Relaxed structures from a DFT study of these cases:
- C in place of one Si atom in the top plane of the Si/Ti-terminated C54-TiSi2(131) surface; axes a < b < c
- C in place of one Si atom 0.5 Å below the Si/Ti-terminated C54-TiSi2(131) surface; axes a < b < c
- C in place of one Si atom 2.8 Å below the Si/Ti-terminated C54-TiSi2(131) surface; axes a < b < c
- C in place of one Si atom 4.6 Å below the Si/Ti-terminated C54-TiSi2(131) surface; axes a < b < c

They can include metastable forms, forms that only their symmetry keeps from distorting, and reference structures, such as a clean host or a free molecule. Many lattices were held, and may come from another functional. Learned potentials proposed many of the starting structures, and made any amorphous part.

A slab (1 C, 39 Si and 20 Ti atoms), relaxed in rev-vdW-DF2 with the first 18 atoms held:
60
Lattice="8.3057 0 0 -4.139 8.8658 0 0 0 23.3" pbc="T T F"
Si -1.577 3.965 5.5
Si 1.216 3.954 5.54
Ti 3.972 3.96 5.52
Ti -2.25 8.393 5.52
Si 0.507 8.398 5.5
Si 3.299 8.387 5.54
Si 0.493 1.588 6.075
Si 3.285 1.577 6.115
Ti 6.042 1.582 6.095
Ti -0.18 6.015 6.095
Si 2.576 6.021 6.075
Si 5.368 6.01 6.115
Ti -0.194 3.316 7.821
Si 2.562 3.321 7.801
Si 5.355 3.31 7.841
Si -0.868 7.743 7.841
Ti 1.889 7.749 7.821
Si 4.646 7.754 7.801
Si 4.608 0.962 8.325
Si -1.617 5.389 8.313
Ti 1.865 0.939 8.369
Si 7.425 0.929 8.394
Si 1.203 5.363 8.371
Ti 3.949 5.377 8.364
Si 1.187 2.653 10.144
Ti 3.949 2.664 10.126
Si 6.702 2.67 10.091
Ti -2.275 7.111 10.086
Si 0.488 7.102 10.067
Si 3.277 7.1 10.132
Si 2.546 4.738 10.648
Si 0.484 0.299 10.715
Si 3.247 0.295 10.685
Ti 6.017 0.299 10.7
Ti -0.21 4.719 10.661
Si 5.327 4.743 10.679
Si 2.511 2.028 12.404
Ti -0.242 2.054 12.43
Si -0.893 6.416 12.366
Ti 1.879 6.464 12.4
Si 4.638 6.52 12.387
Si 5.328 2.02 12.468
Si -1.676 4.101 12.943
Ti 3.92 4.122 12.94
Si 0.452 8.496 12.875
Si 1.21 4.075 13.037
Si 3.325 8.514 13.126
Ti -2.192 8.504 13.218
Ti -2.31 5.878 14.645
Si 0.26 6.108 14.573
Ti 3.888 1.338 14.661
Si 1.116 1.516 14.713
Si 3.264 5.851 14.694
Si 6.587 1.519 14.754
C -0.284 8.116 14.759
Ti -0.29 3.585 15.189
Ti 1.779 7.961 15.188
Si 2.532 3.54 15.252
Si 5.191 3.557 15.278
Si 4.49 7.906 15.363

A slab (1 C, 39 Si and 20 Ti atoms), relaxed in rev-vdW-DF2 with the first 18 atoms held:
60
Lattice="8.3057 0 0 -4.139 8.8658 0 0 0 23.3" pbc="T T F"
Si -1.577 3.965 5.5
Si 1.216 3.954 5.54
Ti 3.972 3.96 5.52
Ti -2.25 8.393 5.52
Si 0.507 8.398 5.5
Si 3.299 8.387 5.54
Si 0.493 1.588 6.075
Si 3.285 1.577 6.115
Ti 6.042 1.582 6.095
Ti -0.18 6.015 6.095
Si 2.576 6.021 6.075
Si 5.368 6.01 6.115
Ti -0.194 3.316 7.821
Si 2.562 3.321 7.801
Si 5.355 3.31 7.841
Si -0.868 7.743 7.841
Ti 1.889 7.749 7.821
Si 4.646 7.754 7.801
Si 4.611 0.957 8.325
Si -1.617 5.389 8.32
Ti 1.865 0.941 8.371
Si 7.42 0.933 8.385
Si 1.199 5.363 8.38
Ti 3.946 5.374 8.362
Si 1.184 2.664 10.135
Ti 3.948 2.675 10.11
Si 6.699 2.664 10.097
Ti -2.267 7.111 10.107
Si 0.487 7.101 10.093
Si 3.272 7.1 10.129
Si 0.457 0.314 10.651
Si 3.26 0.3 10.676
Ti 6.01 0.288 10.715
Ti -0.213 4.726 10.691
Si 2.542 4.74 10.654
Si 5.334 4.735 10.679
Ti -0.232 2.03 12.439
Si 2.544 2.027 12.389
Ti 1.901 6.458 12.432
Si 4.642 6.477 12.391
Si 5.322 2.002 12.463
Si -0.884 6.451 12.455
Ti 3.918 4.089 12.924
Si -1.654 4.083 12.951
Ti -2.294 8.535 12.982
Si 0.466 8.499 12.962
Si 1.192 4.079 13.051
Si 3.305 8.498 13.074
Si 0.406 5.87 14.598
Ti 3.748 1.206 14.724
Si 1.142 1.551 14.694
Si 3.378 5.787 14.7
Ti -2.227 5.852 14.665
Si 6.536 1.42 14.793
C -2.111 8.785 15.133
Ti -0.336 3.487 15.225
Si 2.566 3.502 15.248
Si 5.191 3.49 15.237
Ti 1.937 7.836 15.213
Si 4.548 7.887 15.385

A slab (1 C, 39 Si and 20 Ti atoms), relaxed in rev-vdW-DF2 with the first 18 atoms held:
60
Lattice="8.3057 0 0 -4.139 8.8658 0 0 0 23.3" pbc="T T F"
Si -1.577 3.965 5.5
Si 1.216 3.954 5.54
Ti 3.972 3.96 5.52
Ti -2.25 8.393 5.52
Si 0.507 8.398 5.5
Si 3.299 8.387 5.54
Si 0.493 1.588 6.075
Si 3.285 1.577 6.115
Ti 6.042 1.582 6.095
Ti -0.18 6.015 6.095
Si 2.576 6.021 6.075
Si 5.368 6.01 6.115
Ti -0.194 3.316 7.821
Si 2.562 3.321 7.801
Si 5.355 3.31 7.841
Si -0.868 7.743 7.841
Ti 1.889 7.749 7.821
Si 4.646 7.754 7.801
Si 4.613 0.955 8.316
Si -1.609 5.39 8.332
Ti 1.864 0.943 8.365
Si 7.423 0.929 8.385
Si 1.194 5.367 8.377
Ti 3.953 5.375 8.366
Si 1.185 2.682 10.12
Ti 3.956 2.67 10.094
Si 6.714 2.663 10.097
Ti -2.273 7.103 10.112
Si 0.482 7.093 10.096
Si 3.273 7.101 10.119
Si 2.565 4.745 10.646
Si 0.477 0.316 10.657
Si 3.255 0.291 10.665
Ti 5.998 0.291 10.683
Ti -0.227 4.733 10.688
Si 5.357 4.724 10.708
Si 2.547 2.055 12.279
Si 5.319 1.999 12.422
Ti 1.835 6.435 12.427
Si 4.66 6.461 12.428
Ti -0.19 1.974 12.517
Si -0.877 6.433 12.489
Si 1.246 4.049 12.927
Si 3.228 8.403 12.855
Si -1.633 4.072 12.996
Ti 3.933 4.07 12.967
Si 0.406 8.522 12.964
Ti -2.299 8.585 13.031
C 1.291 1.383 14.253
Ti 3.641 1.474 14.632
Si 0.402 5.744 14.67
Ti -2.288 5.869 14.722
Si 3.364 5.938 14.663
Si 6.276 1.576 14.789
Si 0.017 0.197 15.004
Ti 0.219 2.967 15.054
Ti 1.833 7.914 15.176
Si -0.795 7.854 15.322
Si 5.125 3.605 15.444
Si 2.674 3.787 15.376

A slab (1 C, 39 Si and 20 Ti atoms), relaxed in rev-vdW-DF2 with the first 18 atoms held:
60
Lattice="8.3057 0 0 -4.139 8.8658 0 0 0 23.3" pbc="T T F"
Si -1.577 3.965 5.5
Si 1.216 3.954 5.54
Ti 3.972 3.96 5.52
Ti -2.25 8.393 5.52
Si 0.507 8.398 5.5
Si 3.299 8.387 5.54
Si 0.493 1.588 6.075
Si 3.285 1.577 6.115
Ti 6.042 1.582 6.095
Ti -0.18 6.015 6.095
Si 2.576 6.021 6.075
Si 5.368 6.01 6.115
Ti -0.194 3.316 7.821
Si 2.562 3.321 7.801
Si 5.355 3.31 7.841
Si -0.868 7.743 7.841
Ti 1.889 7.749 7.821
Si 4.646 7.754 7.801
Si 4.628 0.961 8.315
Si -1.617 5.376 8.321
Ti 1.866 0.946 8.363
Si 7.408 0.94 8.39
Si 1.211 5.356 8.374
Ti 3.947 5.377 8.375
Si 1.197 2.663 10.128
Si 6.692 2.663 10.15
Ti -2.296 7.059 10.1
Si 0.522 7.075 10.101
Si 3.254 7.128 10.13
Ti 3.968 2.629 10.171
Si 3.249 0.181 10.473
Si 0.459 0.312 10.634
Ti 5.947 0.333 10.744
Ti -0.197 4.718 10.684
Si 2.57 4.752 10.657
Si 5.35 4.682 10.761
C 3.911 1.073 12.041
Ti -0.13 2.085 12.401
Si 2.427 2.286 12.373
Si -0.911 6.429 12.448
Ti 1.908 6.5 12.427
Si 4.641 6.56 12.388
Ti -2.242 8.624 12.875
Si -1.67 4.086 12.976
Ti 3.933 4.221 12.997
Si 0.454 8.392 12.975
Si 3.298 8.584 12.993
Si 1.124 4.221 13.111
Ti 3.934 1.467 14.37
Si 6.567 1.567 14.43
Si 1.272 1.446 14.713
Ti -2.283 5.911 14.669
Si 3.264 5.923 14.735
Si 0.355 5.97 14.766
Ti -0.249 3.483 15.222
Si 5.29 3.536 15.182
Si -3.676 8.038 15.204
Ti 1.818 8.017 15.171
Si -1.007 8.1 15.233
Si 2.544 3.493 15.277

A slab (1 C, 39 Si and 20 Ti atoms), relaxed in rev-vdW-DF2 with the first 18 atoms held:
60
Lattice="8.3057 0 0 -4.139 8.8658 0 0 0 23.3" pbc="T T F"
Si -1.577 3.965 5.5
Si 1.216 3.954 5.54
Ti 3.972 3.96 5.52
Ti -2.25 8.393 5.52
Si 0.507 8.398 5.5
Si 3.299 8.387 5.54
Si 0.493 1.588 6.075
Si 3.285 1.577 6.115
Ti 6.042 1.582 6.095
Ti -0.18 6.015 6.095
Si 2.576 6.021 6.075
Si 5.368 6.01 6.115
Ti -0.194 3.316 7.821
Si 2.562 3.321 7.801
Si 5.355 3.31 7.841
Si -0.868 7.743 7.841
Ti 1.889 7.749 7.821
Si 4.646 7.754 7.801
Si 7.459 0.879 8.279
Si -1.617 5.405 8.323
Ti 1.865 0.943 8.368
Si 4.608 0.962 8.356
Si 1.198 5.365 8.389
Ti 3.943 5.373 8.377
Si 6.807 2.547 9.93
Si 1.209 2.673 10.133
Si 0.481 7.107 10.096
Si 3.246 7.135 10.128
Ti -2.251 7.168 10.104
Ti 4.007 2.713 10.168
Si 5.185 4.938 10.643
Si 0.468 0.319 10.657
Si 3.296 0.338 10.749
Ti -0.272 4.717 10.674
Si 2.504 4.753 10.676
Ti 5.991 0.307 10.766
C 5.901 3.304 11.452
Ti -0.244 2.076 12.357
Si 2.542 2.05 12.41
Ti 1.832 6.479 12.449
Si 4.601 6.489 12.419
Si -0.903 6.462 12.457
Ti 3.952 4.082 12.912
Si -1.624 4.143 12.99
Si 1.156 4.087 13.014
Ti -2.334 8.537 12.984
Si 0.397 8.55 12.958
Si 3.27 8.517 13.058
Si 6.23 1.484 14.157
Ti -2.349 5.812 14.645
Si 1.073 1.388 14.688
Ti 3.774 1.367 14.73
Si 3.253 5.806 14.685
Si 0.33 5.827 14.754
Ti -0.418 3.379 15.143
Si 2.425 3.505 15.207
Si 5.151 3.468 15.223
Ti 1.803 7.896 15.193
Si -0.998 7.879 15.289
Si 4.523 7.913 15.251

A slab (1 C, 39 Si and 20 Ti atoms), relaxed in rev-vdW-DF2 with the first 18 atoms held:
60
Lattice="8.3057 0 0 -4.139 8.8658 0 0 0 23.3" pbc="T T F"
Si -1.577 3.965 5.5
Si 1.216 3.954 5.54
Ti 3.972 3.96 5.52
Ti -2.25 8.393 5.52
Si 0.507 8.398 5.5
Si 3.299 8.387 5.54
Si 0.493 1.588 6.075
Si 3.285 1.577 6.115
Ti 6.042 1.582 6.095
Ti -0.18 6.015 6.095
Si 2.576 6.021 6.075
Si 5.368 6.01 6.115
Ti -0.194 3.316 7.821
Si 2.562 3.321 7.801
Si 5.355 3.31 7.841
Si -0.868 7.743 7.841
Ti 1.889 7.749 7.821
Si 4.646 7.754 7.801
Ti 1.86 0.932 8.343
Si 4.596 0.952 8.317
Si 7.398 0.953 8.399
Si -1.634 5.356 8.384
Si 1.195 5.372 8.391
Ti 3.957 5.381 8.413
Si 3.231 7.259 10.027
Si 1.086 2.572 10.09
Ti 3.997 2.682 10.105
Si 6.665 2.714 10.093
Ti -2.35 7.053 10.119
Si 0.453 7.121 10.078
Si 2.405 4.577 10.613
Ti -0.178 4.727 10.644
Si 0.458 0.281 10.702
Si 3.213 0.299 10.656
Ti 5.971 0.319 10.677
C 4.005 5.656 10.851
Ti -0.219 2.038 12.44
Si 5.313 2.044 12.424
Si 2.522 2.054 12.375
Si -0.916 6.439 12.373
Ti 1.871 6.465 12.373
Si 4.623 6.526 12.475
Si -1.713 4.1 12.784
Ti 3.874 4.145 12.872
Si 0.421 8.506 12.908
Ti -2.314 8.55 12.95
Si 1.176 4.078 13.014
Si 3.247 8.512 13.022
Ti 3.893 1.375 14.623
Si 6.518 1.433 14.649
Ti -2.323 5.801 14.58
Si 0.301 5.877 14.599
Si 1.182 1.399 14.725
Si 3.262 5.829 14.686
Ti -0.338 3.453 15.135
Si 2.499 3.496 15.172
Si 5.172 3.52 15.209
Ti 1.762 7.87 15.178
Si 4.575 7.91 15.239
Si -1.023 7.929 15.259

A slab (1 C, 39 Si and 20 Ti atoms), relaxed in rev-vdW-DF2 with the first 18 atoms held:
60
Lattice="8.3057 0 0 -4.139 8.8658 0 0 0 23.3" pbc="T T F"
Si -1.577 3.965 5.5
Si 1.216 3.954 5.54
Ti 3.972 3.96 5.52
Ti -2.25 8.393 5.52
Si 0.507 8.398 5.5
Si 3.299 8.387 5.54
Si 0.493 1.588 6.075
Si 3.285 1.577 6.115
Ti 6.042 1.582 6.095
Ti -0.18 6.015 6.095
Si 2.576 6.021 6.075
Si 5.368 6.01 6.115
Ti -0.194 3.316 7.821
Si 2.562 3.321 7.801
Si 5.355 3.31 7.841
Si -0.868 7.743 7.841
Ti 1.889 7.749 7.821
Si 4.646 7.754 7.801
Si 4.612 0.947 8.319
Ti 3.924 5.378 8.306
Ti 1.87 0.943 8.366
Si 7.428 0.935 8.397
Si -1.663 5.36 8.383
Si 1.189 5.362 8.38
Si 1.2 2.711 10.123
Ti 3.992 2.691 10.08
Si 6.703 2.651 10.052
Si 0.488 7.105 10.074
Si 3.324 7.085 10.108
Ti -2.25 7.05 10.2
Si 0.498 0.326 10.648
Si 2.667 4.762 10.649
Si 3.273 0.315 10.676
Ti 6.036 0.261 10.67
Ti -0.292 4.753 10.707
C -2.198 5.421 11.995
Si 4.563 6.619 12.303
Ti -0.149 2.024 12.443
Si 5.325 2.03 12.366
Si 2.584 2.113 12.361
Ti 1.891 6.499 12.412
Si -0.754 6.664 12.473
Si -1.652 3.885 12.948
Ti 3.983 4.162 12.929
Si 1.24 4.098 13.02
Si 0.546 8.64 12.97
Ti -2.297 8.666 12.984
Si 3.266 8.575 13.115
Ti -2.271 5.854 14.448
Si 0.349 5.917 14.615
Ti 3.938 1.45 14.674
Si 6.586 1.48 14.744
Si 3.355 5.88 14.703
Si 1.227 1.479 14.755
Ti -0.268 3.52 15.182
Si 2.557 3.565 15.237
Ti 1.825 7.903 15.232
Si 5.248 3.594 15.252
Si -3.653 7.945 15.262
Si -0.982 7.971 15.259
